Relaxed structures: GaAs/GaP on GaAs0.875P0.125(001)

Each layer is strained to the substrate's lattice, and an alloy is one quasirandom cell.

A superlattice of the two layers (As6Ga12P6), relaxed in r2SCAN:
24
Lattice="3.9768 0 0 0 3.9768 0 0 0 32.8073" pbc="T T T"
Ga 0 0 0.689
As 1.988 0 2.107
Ga 1.988 1.988 3.523
As 0 1.988 4.941
Ga 0 0 6.358
As 1.988 0 7.776
Ga 1.988 1.988 9.194
As 0 1.988 10.611
Ga 0 0 12.029
As 1.988 0 13.446
Ga 1.988 1.988 14.863
As 0 1.988 16.278
Ga 0 0 17.695
P 1.988 0 19.012
Ga 1.988 1.988 20.33
P 0 1.988 21.646
Ga 0 0 22.963
P 1.988 0 24.279
Ga 1.988 1.988 25.595
P 0 1.988 26.911
Ga 0 0 28.228
P 1.988 0 29.544
Ga 1.988 1.988 30.861
P 0 1.988 32.179
